Relaxed surfaces of MgB12H9 (C2/m)

Miller indices refer to the conventional cell with roughly a = 15.3 Å, b = 8.8 Å, c = 8.0 Å, beta = 132.4°. A slab's termination, or an adsorbate's site, needn't be the most stable one. Unless it was free, the lattice is the bulk crystal's, which may come from another functional.

A (001) slab (48 B, 36 H and 4 Mg atoms), relaxed in r2SCAN with the first 36 atoms held:
88
Lattice="8.7539 0 0 -4.2055 7.6775 0 0 0 26.311" pbc="T T F"
B 4.586 0.783 10.963
B 0.21 0.905 10.979
B 6.065 3.279 10.963
B -3.124 7.037 10.995
B 3.855 7.059 10.979
H -1.68 3.866 11.188
H 2.148 3.914 11.157
H 0.35 7.293 11.188
B 3.711 1.954 11.943
B 4.618 3.484 11.943
H 0.206 1.593 11.984
B 5.49 1.934 11.979
H -2.502 6.668 11.972
H 3.25 6.731 11.984
H 3.06 1.653 12.925
H 4.569 4.2 12.925
H 6.078 1.586 12.951
Mg 2.543 3.679 13.156
Mg -3.936 7.518 13.156
H 0.517 3.159 13.386
H 2.026 5.706 13.386
H -0.991 5.773 13.36
H 1.836 0.628 14.327
H 7.588 0.691 14.339
B -0.404 5.425 14.332
H 4.88 5.766 14.327
B 0.469 3.875 14.368
B 1.375 5.405 14.368
H 4.736 0.066 15.123
H 6.766 3.492 15.123
H 2.939 3.445 15.154
B 1.231 0.3 15.332
B 8.211 0.322 15.316
B -0.979 4.079 15.348
B 4.877 6.453 15.332
B 0.5 6.576 15.348
H 1.73 0.756 7.374
H 7.399 0.803 7.386
Mg 4.715 2.393 7.413
H 4.716 5.797 7.374
B 1.088 0.394 8.333
B 8.051 0.417 8.342
H 4.592 0.713 8.35
H 3.155 3.317 8.276
H 6.129 3.307 8.35
B 4.725 6.534 8.333
H 0.218 2.733 9.14
H -1.568 6.115 9.125
H 2.256 6.174 9.14
B 0.207 1.558 9.347
B 3.72 2.982 9.331
B -2.576 6.712 9.347
B 3.281 6.747 9.347
B 4.591 1.423 9.376
B 5.506 2.968 9.376
B 1.669 0.728 9.98
B 7.493 0.747 9.991
B 4.711 5.864 9.98
B 3.098 1.594 10.31
B 6.073 1.588 10.348
B 4.639 4.194 10.31
B 3.174 3.306 10.917
B 1.905 4.058 15.409
B 0.447 3.206 16.01
B 1.951 5.745 16.01
B -0.968 5.759 15.995
B 0.385 1.533 16.297
B -2.397 6.606 16.343
B 3.389 6.603 16.297
B 7.677 0.638 16.85
B 1.798 0.621 16.968
H 6.619 1.265 17.022
B -0.41 4.39 17.008
B 1.366 4.377 17.044
B 4.867 5.802 16.968
B 0.501 5.929 17.008
H 2.799 1.216 17.208
H 4.827 4.638 17.208
B 0.341 0.837 17.92
B 3.978 6.976 17.92
H -1.055 4.013 17.971
H 1.991 4.006 17.993
H 0.522 6.675 17.971
B -2.996 6.961 17.993
Mg 7.015 1.03 18.836
H 0.212 1.568 18.924
H 3.275 6.738 18.924
H -2.426 6.623 18.984

A (001) slab (48 B, 36 H and 4 Mg atoms), relaxed in r2SCAN with the first 32 atoms held:
88
Lattice="8.7539 0 0 -4.2055 7.6775 0 0 0 26.1068" pbc="T T F"
B 3.176 3.304 10.92
B 4.586 0.783 10.963
B 0.21 0.905 10.979
B 6.065 3.279 10.963
B -3.124 7.037 10.995
B 3.855 7.059 10.979
H -1.68 3.866 11.188
H 2.148 3.914 11.157
H 0.35 7.293 11.188
B 3.711 1.954 11.943
B 4.618 3.484 11.943
H 0.206 1.593 11.984
B 5.49 1.934 11.979
H -2.502 6.668 11.972
H 3.25 6.731 11.984
H 3.06 1.653 12.925
H 4.569 4.2 12.925
H 6.078 1.586 12.951
Mg 2.543 3.679 13.156
Mg -3.936 7.518 13.156
H 0.517 3.159 13.386
H 2.026 5.706 13.386
H -0.991 5.773 13.36
H 1.836 0.628 14.327
H 7.588 0.691 14.339
B -0.404 5.425 14.332
H 4.88 5.766 14.327
B 0.469 3.875 14.368
B 1.375 5.405 14.368
H 4.736 0.066 15.123
H 6.766 3.492 15.123
H 2.939 3.445 15.154
Mg -2.01 6.377 7.11
Mg 4.805 2.339 7.217
H 1.7 0.722 7.371
H 7.416 0.793 7.375
H 4.732 5.839 7.371
B 8.028 0.43 8.345
H 3.159 3.315 8.269
B 1.052 0.411 8.363
H 4.607 0.702 8.363
H 6.146 3.3 8.363
B 4.693 6.558 8.363
H 0.216 2.742 9.133
H -1.582 6.124 9.097
H 2.247 6.171 9.133
B 3.727 2.978 9.299
B 4.596 1.43 9.355
B 0.192 1.574 9.357
B 5.502 2.959 9.355
B -2.61 6.732 9.373
B 3.261 6.753 9.357
B 1.676 0.75 9.99
B 7.481 0.754 9.994
B 4.696 5.847 9.99
B 3.112 1.605 10.302
B 6.064 1.593 10.349
B 4.636 4.177 10.302
B 1.22 0.316 15.319
B 8.197 0.33 15.332
B 4.858 6.456 15.319
B -0.97 4.059 15.374
B 1.902 4.06 15.409
B 0.523 6.578 15.374
B 0.486 3.203 16.025
B -0.887 5.712 16.007
B 1.973 5.713 16.025
B 0.34 1.491 16.342
B -2.472 6.65 16.342
B 3.404 6.663 16.342
B 1.812 0.626 16.97
B 7.693 0.628 16.976
B 4.87 5.788 16.97
B -0.398 4.365 17.068
B 1.392 4.362 17.073
B 0.529 5.93 17.068
H 2.841 1.188 17.158
H 6.687 1.224 17.236
H 4.871 4.615 17.158
B 0.365 0.828 18.019
H -1.048 4.006 17.989
H 2.043 3.976 17.984
H 0.532 6.672 17.989
B -2.975 6.949 18.025
B 3.998 6.96 18.019
H 0.371 1.572 18.938
H -2.321 6.561 18.932
H 3.348 6.597 18.938

A (001) slab (48 B, 36 H and 4 Mg atoms), relaxed in r2SCAN with the first 32 atoms held:
88
Lattice="8.7539 0 0 -4.2055 7.6775 0 0 0 26.1068" pbc="T T F"
B 3.176 3.304 10.92
B 4.586 0.783 10.963
B 0.21 0.905 10.979
B 6.065 3.279 10.963
B -3.124 7.037 10.995
B 3.855 7.059 10.979
H -1.68 3.866 11.188
H 2.148 3.914 11.157
H 0.35 7.293 11.188
B 3.711 1.954 11.943
B 4.618 3.484 11.943
H 0.206 1.593 11.984
B 5.49 1.934 11.979
H -2.502 6.668 11.972
H 3.25 6.731 11.984
H 3.06 1.653 12.925
H 4.569 4.2 12.925
H 6.078 1.586 12.951
Mg 2.543 3.679 13.156
Mg -3.936 7.518 13.156
H 0.517 3.159 13.386
H 2.026 5.706 13.386
H -0.991 5.773 13.36
H 1.836 0.628 14.327
H 7.588 0.691 14.339
B -0.404 5.425 14.332
H 4.88 5.766 14.327
B 0.469 3.875 14.368
B 1.375 5.405 14.368
H 4.736 0.066 15.123
H 6.766 3.492 15.123
H 2.939 3.445 15.154
Mg -2.017 6.381 7.102
Mg 4.816 2.333 7.209
H 1.695 0.724 7.372
H 7.413 0.794 7.377
H 4.728 5.843 7.372
B 8.026 0.431 8.347
H 3.16 3.314 8.268
B 1.049 0.412 8.364
H 4.608 0.702 8.366
H 6.147 3.299 8.366
B 4.691 6.559 8.364
H 0.215 2.743 9.134
H -1.584 6.124 9.092
H 2.246 6.171 9.134
B 3.727 2.978 9.298
B 4.597 1.431 9.355
B 0.191 1.574 9.358
B 5.502 2.958 9.355
B -2.61 6.732 9.372
B 3.26 6.753 9.358
B 1.676 0.75 9.99
B 7.481 0.754 9.995
B 4.696 5.847 9.99
B 3.113 1.605 10.302
B 4.636 4.177 10.302
B 6.064 1.594 10.351
B 1.22 0.317 15.31
B 8.2 0.328 15.336
B 4.856 6.455 15.31
B -0.968 4.052 15.374
B 1.9 4.06 15.408
B 0.53 6.58 15.374
B 0.481 3.185 16.024
B -0.824 5.674 16.008
B 1.986 5.725 16.024
B 0.37 1.493 16.337
B 3.417 6.636 16.337
B -2.51 6.673 16.329
B 1.851 0.614 16.942
B 4.899 5.759 16.942
B 7.739 0.602 16.987
H 2.868 1.198 17.119
B -0.386 4.356 17.064
B 1.399 4.357 17.064
H 4.876 4.587 17.119
B 0.543 5.923 17.064
H 6.749 1.188 17.327
B 0.42 0.802 18.011
H -1.035 4.006 17.99
H 2.045 3.975 17.982
H 0.538 6.66 17.99
B -2.919 6.916 18.005
B 4.047 6.923 18.011
H 0.459 1.528 18.946
H -2.263 6.527 18.908
H 3.429 6.541 18.946

A (11-1) slab (48 B, 36 H and 4 Mg atoms), relaxed in r2SCAN with the first 30 atoms held:
88
Lattice="7.8201 0 0 -0.3287 8.7477 0 0 0 25.9936" pbc="T T F"
B 6.768 4.379 10.838
B 7.024 0.008 10.922
H 5.557 4.33 10.954
B 1.429 2.989 11.204
B 1.303 5.875 11.251
H 2.016 2.001 11.511
H 4.69 7.153 11.512
H 4.929 1.422 11.581
H 1.837 6.924 11.567
H 7.601 -0.001 11.961
B -0.041 3.513 12.007
B -0.106 5.287 12.034
B 1.454 4.417 12.312
H 7.241 2.887 12.903
H 7.178 5.889 12.943
Mg 5.78 4.401 13.05
H 4.382 2.913 13.158
H 4.319 5.915 13.198
B 2.286 4.385 13.789
H 4.288 0.055 14.14
B 3.845 3.515 14.067
B 3.781 5.289 14.094
H 1.902 1.878 14.534
H 6.631 7.38 14.52
H 6.87 1.649 14.588
H 1.724 6.801 14.59
B 2.436 2.927 14.849
B 2.31 5.813 14.897
H 6.003 4.472 15.147
B 4.865 0.046 15.179
H 6.974 7.319 7.191
H 7.174 1.635 7.287
Mg 3.228 1.041 7.732
B 5.212 0.022 7.966
B 6.482 7.918 8.092
B 6.726 0.952 8.155
H 7.018 4.404 8.244
H 1.877 2.953 8.618
H 1.784 6.015 8.688
H 4.561 6.256 8.691
H 4.641 2.409 8.863
B 5.108 7.313 8.974
H 1.179 0.139 9.114
B 5.314 1.424 9.094
B 7.792 0.071 9.279
B 7.593 4.405 9.282
B 1.318 3.553 9.525
B 1.245 5.341 9.546
B 4.182 8.697 9.596
B 6.703 7.303 9.826
H 2.971 8.635 9.779
B 6.903 1.482 9.89
Mg 3.245 6.562 10.15
B 7.675 2.93 10.314
B 7.556 5.892 10.312
B 5.493 0.841 10.745
B 2.256 4.464 10.731
H 3.466 4.543 10.654
B 5.237 7.824 10.68
B 4.79 4.423 15.262
B 6.329 0.982 15.44
H 0.269 4.228 15.446
B 1.48 4.331 15.368
B 6.081 7.947 15.407
B 3.987 2.925 15.757
B 3.867 5.861 15.782
Mg 0.537 2.2 16.001
B 4.799 1.514 16.202
B 4.594 7.329 16.195
B 2.494 3.462 16.544
B 7.341 0.108 16.618
B 2.408 5.24 16.584
B 3.958 0.018 16.697
H 0.724 0.186 16.655
H 2.442 8.722 16.724
B 3.962 4.393 16.81
B 6.326 1.558 17.125
B 6.14 7.359 17.104
H 1.968 2.774 17.406
H 6.881 2.572 17.489
H 1.869 5.814 17.473
H 6.742 6.403 17.461
H 4.542 4.383 17.846
B 6.288 0.073 17.947
B 4.839 0.956 17.926
B 4.583 7.871 17.914
H 4.355 1.56 18.824
H 4.123 7.234 18.801

A (111) slab (72 B, 54 H and 6 Mg atoms), relaxed in r2SCAN with the first 79 atoms held:
132
Lattice="8.7539 0 0 -0.0493 11.9551 0 0 0 29.8445" pbc="T T F"
B 1.806 7.027 11.435
B 7.611 7.012 11.421
H 6.203 10.102 11.547
B 4.709 7.948 11.648
B 0.331 8.047 11.573
H 3.201 10.054 11.589
B 0.469 1.766 12.219
H 1.977 11.644 12.288
H 7.713 11.573 12.299
H 2.939 2.532 12.683
H 6.766 2.476 12.681
B 0.384 4.782 12.714
B 7.675 5.843 12.8
B 1.811 5.887 12.825
H 4.705 7.857 12.862
B 1.375 0.442 12.987
B 8.35 0.407 12.966
B 8.21 7.524 13.007
B 1.235 7.56 13.029
Mg 4.768 9.961 12.997
H 4.88 0.11 13.132
B 1.91 2.124 13.194
B 7.775 2.08 13.169
B 0.448 3.185 13.281
H 6.647 5.435 13.311
H 2.82 5.491 13.314
H 1.823 8.349 13.696
H 7.559 8.278 13.707
B 0.363 6.201 13.775
B 4.877 0.018 14.346
H 3.334 9.819 14.447
H 6.335 9.868 14.405
B 0.451 11.875 14.421
B 7.779 0.939 14.559
B 1.975 0.955 14.573
B 8.354 2.625 14.734
B 1.375 2.651 14.737
H 0.481 10.753 14.812
Mg 7.042 6.64 14.922
H 5.017 7.205 14.861
H 4.85 2.526 15.032
H 0.314 6.074 14.984
B 3.956 10.628 15.108
B 5.73 10.655 15.11
B 3.405 0.37 15.271
B 6.355 0.385 15.285
B 4.88 1.404 15.423
H 7.749 3.412 15.439
H 1.997 3.46 15.397
B 0.503 1.306 15.499
H 3.508 4.931 16.149
H 6.525 5.002 16.138
B 4.968 7.079 16.07
H 2.511 7.788 16.531
H 7.438 7.845 16.534
B 4.883 10.095 16.564
H 0.5 1.215 16.713
B 3.421 11.156 16.65
B 6.31 11.199 16.675
Mg 0.563 3.319 16.847
B 4.095 5.72 16.816
B 5.874 5.755 16.837
B 4.005 0.882 16.858
B 5.784 0.918 16.879
H 0.625 5.422 16.982
B 3.52 7.393 17.019
B 6.409 7.437 17.045
B 4.947 8.497 17.131
H 2.392 10.748 17.161
H 7.319 10.804 17.164
H 6.371 1.707 17.546
H 3.354 1.635 17.557
B 4.862 11.513 17.625
B 0.622 5.331 18.196
H 2.13 3.225 18.256
H 7.882 3.177 18.298
B 4.999 5.233 18.272
B 3.525 6.252 18.409
B 6.474 6.268 18.423
H 4.703 8.526 7.111
B 4.703 8.333 8.28
H 3.169 6.235 8.472
H 6.233 6.232 8.466
H 2.227 9.143 8.815
H 7.176 9.139 8.805
B 3.804 7.021 9.1
B 5.603 7.016 9.098
H 0.324 6.823 9.27
B 3.216 8.697 9.293
B 6.191 8.691 9.289
B 4.703 9.486 9.496
H 1.886 4.832 10.369
B 0.303 6.7 10.45
H 7.605 4.506 10.567
B 4.704 6.581 10.556
B 3.23 7.574 10.71
B 6.182 7.566 10.71
B 3.785 9.252 10.904
B 5.63 9.255 10.896
H 0.493 1.911 10.999
H 4.704 5.462 10.975
B 8.195 5.319 11.206
B 1.199 5.435 11.217
H 0.309 9.182 11.221
Mg 1.816 3.338 11.34
H 5.021 4.099 18.639
B 4.134 7.909 18.587
B 5.886 7.969 18.622
H 0.545 7.793 18.786
H 4.873 11.372 18.841
B 1.552 4.034 18.95
B 8.453 4.026 18.961
Mg 2.856 11.224 19.016
B 2.105 5.713 19.123
B 7.884 5.709 19.139
B 0.602 6.683 19.272
H 3.607 8.764 19.269
H 6.489 8.77 19.266
B 5.012 6.608 19.384
Mg 1.83 8.751 20.002
B 0.636 3.821 20.364
B 2.124 4.623 20.555
B 7.896 4.606 20.571
H 5.002 6.478 20.57
B 1.508 6.286 20.718
B 8.462 6.286 20.744
H 3.114 4.2 21.047
H 6.92 4.16 21.072
H 2.144 7.123 21.335
H 7.851 7.099 21.357
B 0.628 4.994 21.573
H 0.64 4.817 22.744

A (001) slab (96 B, 72 H and 8 Mg atoms), relaxed in r2SCAN with the first 72 atoms held:
176
Lattice="8.7539 0 0 -0.3429 15.3551 0 0 0 26.311" pbc="T T F"
B 4.168 0.783 10.963
B 8.544 0.905 10.979
B 2.689 3.279 10.963
B 3.124 7.037 10.995
B 4.899 7.059 10.979
B 8.373 8.46 10.963
B 3.996 8.583 10.979
B 6.894 10.957 10.963
B 0.35 14.736 10.979
B 7.33 14.714 10.995
H 1.68 3.866 11.188
H 6.606 3.914 11.157
H 8.403 7.293 11.188
H 5.885 11.544 11.188
H 2.058 11.591 11.157
H 3.855 14.971 11.188
B 5.043 1.954 11.943
B 4.136 3.484 11.943
B 0.494 9.631 11.943
B 8.342 11.161 11.943
H 8.548 1.593 11.984
B 3.264 1.934 11.979
H 2.502 6.668 11.972
H 5.504 6.731 11.984
H 3.999 9.271 11.984
B 7.469 9.611 11.979
H 6.707 14.346 11.972
H 0.955 14.409 11.984
H 5.694 1.653 12.925
H 4.185 4.2 12.925
H 1.145 9.33 12.925
H 8.39 11.877 12.925
H 2.676 1.586 12.951
H 6.882 9.263 12.951
Mg 6.211 3.679 13.156
Mg 3.936 7.518 13.156
Mg 1.662 11.357 13.156
Mg 8.142 15.196 13.156
H 8.237 3.159 13.386
H 6.728 5.706 13.386
H 0.991 5.773 13.36
H 3.688 10.837 13.386
H 2.179 13.384 13.386
H 5.197 13.451 13.36
H 6.918 0.628 14.327
H 1.166 0.691 14.339
B 0.404 5.425 14.332
H 3.874 5.766 14.327
H 2.369 8.305 14.327
H 5.371 8.368 14.339
B 4.609 13.103 14.332
H 8.079 13.443 14.327
B 8.285 3.875 14.368
B 7.379 5.405 14.368
B 3.737 11.552 14.368
B 2.83 13.083 14.368
H 4.018 0.066 15.123
H 1.988 3.492 15.123
H 8.223 7.743 15.123
H 6.193 11.17 15.123
H 5.815 3.445 15.154
H 1.267 11.123 15.154
B 0.543 0.322 15.316
B 7.523 0.3 15.332
B 0.979 4.079 15.348
B 3.877 6.453 15.332
B 8.254 6.576 15.348
B 2.974 7.978 15.332
B 4.749 7.999 15.316
B 5.184 11.757 15.348
B 8.083 14.131 15.332
B 3.705 14.254 15.348
H 5.206 8.324 7.222
H 7.053 0.677 7.375
H 1.346 0.773 7.382
H 3.932 5.77 7.395
H 2.376 8.39 7.413
H 8.271 13.461 7.385
Mg 6.68 8.991 8.052
B 0.741 0.403 8.336
B 7.739 0.356 8.346
H 3.867 0.847 8.311
H 5.613 3.351 8.293
B 4.729 8.013 8.333
H 1.133 11.029 8.325
H 6.881 10.975 8.329
B 8.296 14.179 8.334
H 2.577 3.331 8.365
B 3.92 6.474 8.352
B 2.997 8.029 8.363
H 8.475 8.396 8.369
Mg 5.481 0.058 8.478
H 8.518 2.719 9.111
H 6.441 6.168 9.058
H 3.931 10.386 9.09
H 5.846 13.713 9.13
H 1.499 6.089 9.24
H 1.985 13.853 9.179
B 4.077 1.515 9.343
B 8.565 1.556 9.34
B 3.213 3.013 9.316
B 5.003 3.019 9.259
B 5.412 6.714 9.321
B 3.929 9.22 9.337
B 0.534 10.678 9.288
B 7.517 10.663 9.338
B 2.514 6.684 9.401
B 8.444 9.135 9.358
B 6.876 14.346 9.37
B 0.953 14.427 9.363
B 7.103 0.738 9.992
B 1.27 0.755 9.997
B 4.01 5.841 10.005
B 2.505 8.394 10.016
B 5.441 8.419 9.969
B 8.293 13.515 9.998
B 5.622 1.622 10.284
B 4.102 4.178 10.31
B 1.11 9.288 10.331
B 6.911 9.279 10.342
B 8.343 11.854 10.311
B 2.672 1.618 10.357
B 5.569 3.311 10.892
B 1.031 10.979 10.916
B 6.844 4.062 15.416
B 2.292 11.739 15.394
B 8.299 3.206 16.026
B 0.961 5.787 15.954
B 6.782 5.758 15.998
B 3.76 10.87 15.99
B 2.237 13.445 15.994
B 5.177 13.462 15.969
B 8.371 1.487 16.317
B 2.397 6.587 16.3
B 5.346 6.595 16.304
B 3.836 9.152 16.343
B 0.791 14.258 16.307
B 6.607 14.288 16.324
B 1.097 0.536 16.931
B 3.871 5.754 16.923
B 6.958 0.601 16.978
B 7.366 4.415 17.049
B 0.372 4.508 16.972
B 8.229 5.985 16.994
B 2.395 8.238 16.981
B 5.318 8.265 16.971
B 2.833 12.117 16.992
B 4.616 12.133 16.963
B 8.073 13.455 16.952
B 3.707 13.649 16.998
H 2.167 1.107 17.148
H 3.878 4.569 17.087
H 8.078 12.28 17.137
H 5.963 1.205 17.21
H 1.391 8.831 17.233
H 6.309 8.873 17.229
Mg 1.099 2.584 17.75
H 8.253 6.694 17.947
B 8.419 0.76 17.964
H 6.779 4.039 18.013
H 1.039 4.369 18.014
B 2.961 6.846 17.956
B 4.775 6.861 17.957
B 3.859 8.335 17.973
H 2.215 11.733 17.985
H 5.247 11.774 17.961
H 3.704 14.342 17.964
B 0.219 14.578 17.974
B 7.182 14.592 17.982
Mg 3.764 10.524 18.273
H 8.485 1.528 18.92
H 2.343 6.492 18.91
H 5.393 6.519 18.912
H 6.568 14.241 18.939
H 0.868 14.254 18.917
H 3.864 8.901 19.086

A (11-1) slab (96 B, 72 H and 8 Mg atoms), relaxed in r2SCAN:
176
Lattice="8.7539 0 0 0.5873 15.6292 0 0 0 26.1008" pbc="T T F"
H 1.465 0.13 7.27
H 7.157 0.216 7.263
H 7.686 9.13 7.431
H 2.009 9.139 7.503
B 8.751 2.111 8.038
B 0.869 0.681 8.14
B 7.785 0.721 8.132
H 4.299 0.582 8.249
H 4.853 8.561 8.32
B 8.317 9.321 8.42
H 2.466 2.757 8.482
H 6.303 2.89 8.492
B 1.346 9.333 8.471
Mg 1.517 12.776 8.502
H 3.34 5.909 8.567
H 3.443 13.582 8.633
H 6.363 5.929 8.691
B 0.461 10.863 8.707
H 6.468 13.62 8.673
B 1.478 2.232 8.871
B 7.276 2.283 8.87
H 0.448 6.906 8.851
H 8.816 4.426 9.229
B 4.316 0.009 9.289
B 8.797 3.22 9.317
B 4.8 7.947 9.333
B 0.435 8.025 9.276
B 9.273 15.486 9.395
B 3.901 6.409 9.487
H 6.737 11.056 9.504
B 5.828 14.139 9.529
H 9.201 14.277 9.453
B 5.68 6.444 9.57
B 7.78 10.441 9.643
B 4.044 14.113 9.556
B 1.871 10.458 9.739
H 2.88 11.12 9.652
B 1.423 0.736 9.86
B 7.228 0.788 9.858
Mg 6.857 4.472 10.003
B 7.723 8.701 10.036
B 1.882 8.713 10.069
B 5.786 0.02 10.315
B 3.309 7.858 10.332
B 3.436 15.587 10.33
B 6.27 7.89 10.402
B 0.431 11.154 10.476
B 0.899 2.295 10.568
B 7.865 2.318 10.55
H 4.836 4.192 10.566
B 4.763 5.406 10.695
H 4.961 11.961 10.727
B 4.305 0.863 10.83
B 4.946 13.168 10.751
B 8.714 0.817 10.867
H 4.267 2.077 10.902
B 4.777 8.702 10.915
B 0.426 8.349 11.022
H 9.134 12.273 10.957
H 4.754 9.914 11.1
B 3.299 6.253 11.152
B 3.477 14.028 11.233
B 6.349 14.12 11.227
B 6.187 6.298 11.276
B 8.303 9.843 11.25
B 1.309 9.857 11.308
Mg 6.978 11.802 11.292
H 1.512 2.865 11.409
H 7.25 2.934 11.396
H 2.292 5.689 11.431
H 7.214 5.712 11.581
H 2.482 13.457 11.554
H 7.416 13.672 11.598
H 8.692 0.311 11.943
H 0.394 7.491 11.851
B 3.852 7.665 12.011
B 4.022 15.499 12.013
B 5.785 15.538 12.022
B 5.626 7.696 12.092
H 7.654 10.067 12.246
B 4.697 6.168 12.302
H 1.88 10.075 12.332
B 4.912 14.005 12.311
H 2.822 0.441 12.894
H 5.833 0.4 12.928
Mg 4.648 2.027 12.942
H 3.199 8.15 12.925
H 6.191 8.196 13.049
H 3.051 3.366 13.052
H 6.044 3.411 13.175
Mg 4.595 9.534 13.159
H 6.42 11.12 13.207
H 3.41 11.162 13.173
H 7.363 1.487 13.769
B 4.545 5.394 13.799
B 4.918 13.185 13.79
H 1.588 1.494 13.854
B 3.616 3.865 14.009
B 5.39 3.896 14.09
B 4.044 11.652 14.079
B 5.808 11.691 14.088
H 8.848 4.071 14.25
H 0.55 11.25 14.157
H 2.029 5.85 14.52
H 2.414 13.519 14.502
H 7.348 13.734 14.547
H 6.95 5.872 14.67
H 1.992 8.627 14.705
H 7.73 8.697 14.692
B 7.934 1.705 14.793
B 3.055 5.263 14.825
Mg 2.851 15.388 14.809
B 0.939 1.719 14.85
B 5.943 5.308 14.949
B 3.481 13.071 14.874
B 6.353 13.163 14.868
H 4.488 1.647 15.001
B 8.816 3.213 15.079
H 0.696 14.917 15.144
B 4.466 2.86 15.186
H 4.976 9.484 15.199
B 0.529 10.745 15.234
B 4.938 10.698 15.271
B 4.479 6.155 15.405
B 4.883 14.022 15.35
H 4.869 15.229 15.374
H 4.407 7.369 15.534
B 8.344 9.267 15.532
B 0.057 0.408 15.625
B 1.378 9.243 15.551
B 2.972 3.671 15.699
B 5.934 3.704 15.768
B 3.457 11.542 15.786
B 6.394 11.603 15.771
B 7.36 2.849 16.032
B 1.52 2.861 16.065
Mg 2.385 7.09 16.098
B 2.015 10.774 16.243
B 7.82 10.826 16.241
H 6.363 0.442 16.449
B 7.372 1.103 16.361
B 1.463 1.12 16.458
B 3.563 5.117 16.531
B 5.786 13.078 16.545
H 2.506 0.505 16.597
B 5.342 5.152 16.614
H 0.629 12.914 16.648
B 4.002 13.051 16.572
B 0.557 11.705 16.706
B 8.808 3.537 16.824
B 4.443 3.614 16.767
B 0.446 8.342 16.783
B 4.926 11.552 16.812
H 0.426 7.136 16.872
H 8.794 4.655 17.249
B 1.967 9.278 17.231
B 7.765 9.329 17.23
B 0.028 0.699 17.394
H 2.879 5.632 17.409
H 3.362 13.571 17.428
H 5.902 5.653 17.534
H 6.387 13.609 17.467
B 7.897 2.228 17.63
H 2.939 8.672 17.609
H 6.776 8.805 17.619
Mg 8.313 14.414 17.599
B 0.925 2.24 17.681
H 4.39 3.001 17.78
H 4.943 10.979 17.851
B 1.458 10.84 17.969
B 8.374 10.88 17.961
B 0.491 9.45 18.063
H 7.234 2.422 18.598
H 1.557 2.431 18.669
H 2.086 11.345 18.837
H 7.777 11.431 18.831
